Relaxed point defects in CoF2 (P42/mnm)

Each is one defect in a periodic cell, named by the atoms that it adds and removes. Nearby atoms may have rearranged, and its site needn't be the most stable one. Unless it was free, the lattice is the bulk crystal's, which may come from another functional.

One Co vacancy (Co31F64, net moment 1 μB), relaxed in r2SCAN+U:
95
Lattice="9.379 0 -6.3785 9.379 -9.379 -12.7569 -18.7581 0 0" pbc="T T T"
F 3.784 -8.469 -17.536
F 8.489 -8.489 -17.457
F 13.132 -8.465 -17.544
F -0.975 -8.404 -17.221
F 10.765 -7.993 -15.959
F 6.066 -7.907 -15.961
F 1.387 -7.992 -15.935
F 15.446 -7.907 -15.932
F 8.404 -8.404 -14.674
F -5.594 -8.469 -14.357
F -0.89 -8.489 -14.437
Co -2.351 -7.029 -14.357
Co 2.348 -7.031 -14.357
Co 7.019 -7.019 -14.364
F 3.753 -8.466 -14.349
Co 11.696 -7.062 -14.31
Co -4.703 -9.378 -12.757
F -3.212 -7.99 -12.757
F 1.409 -7.97 -12.757
F 6.121 -7.94 -12.757
F 10.856 -7.902 -12.756
F -1.389 -6.168 -12.757
F 3.257 -6.122 -12.757
F 7.94 -6.121 -12.757
F 12.667 -6.091 -12.758
Co 9.38 -4.703 -12.757
Co -7.061 -7.061 -11.204
Co -2.351 -7.028 -11.158
Co 2.348 -7.031 -11.157
Co 7.018 -7.018 -11.151
F -3.769 -5.61 -11.165
F 0.914 -5.626 -11.165
F 5.598 -5.598 -11.167
F 10.289 -5.595 -11.158
F -5.61 -3.769 -11.165
F -0.91 -3.784 -11.158
F 3.781 -3.781 -11.167
F 8.465 -3.753 -11.165
F -6.134 -6.134 -9.583
F -1.472 -6.066 -9.583
F 3.245 -6.134 -9.553
F 7.907 -6.066 -9.554
Co -4.69 -4.69 -9.579
Co 0 -4.69 -9.568
Co 4.69 -4.69 -9.557
Co 9.379 -4.69 -9.568
F -7.907 -3.313 -9.583
F 1.472 -3.313 -9.554
F -3.245 -3.245 -9.583
F 6.134 -3.245 -9.553
F -8.466 -5.626 -7.971
F -3.781 -5.598 -7.969
F 0.91 -5.594 -7.979
F 5.61 -5.61 -7.972
F -10.289 -3.785 -7.979
F -5.598 -3.781 -7.969
F -0.913 -3.753 -7.971
F 3.769 -3.769 -7.972
Co -7.019 -2.36 -7.985
Co 2.351 -2.351 -7.978
Co -2.348 -2.348 -7.979
Co 7.062 -2.317 -7.932
Co -9.38 -4.676 -6.379
Co -4.69 -4.69 -6.379
Co 4.69 -4.69 -6.379
F -7.94 -3.258 -6.379
F -3.257 -3.257 -6.379
F 6.091 -3.288 -6.379
F 1.389 -3.212 -6.379
F 7.902 -1.477 -6.378
F -6.121 -1.439 -6.379
F -1.409 -1.409 -6.379
F 3.212 -1.389 -6.379
Co 4.703 -0.001 -6.379
Co -7.018 -2.361 -4.773
Co 2.351 -2.351 -4.78
Co -11.697 -2.318 -4.826
Co -2.348 -2.348 -4.779
F -3.753 -0.914 -4.787
F 5.595 -0.91 -4.779
F 0.89 -0.89 -4.7
F -8.404 -0.975 -4.464
Co -9.379 0 -3.26
F -15.445 -1.472 -3.204
F -6.066 -1.472 -3.175
F -10.766 -1.387 -3.178
F -1.386 -1.386 -3.202
Co -4.69 0 -3.19
Co 4.69 0 -3.19
Co 0 0 -3.12
F 0.975 -0.975 -1.917
F -8.489 -0.89 -1.68
F -13.132 -0.913 -1.592
F -3.785 -0.91 -1.6
Co -9.379 0 -0.001
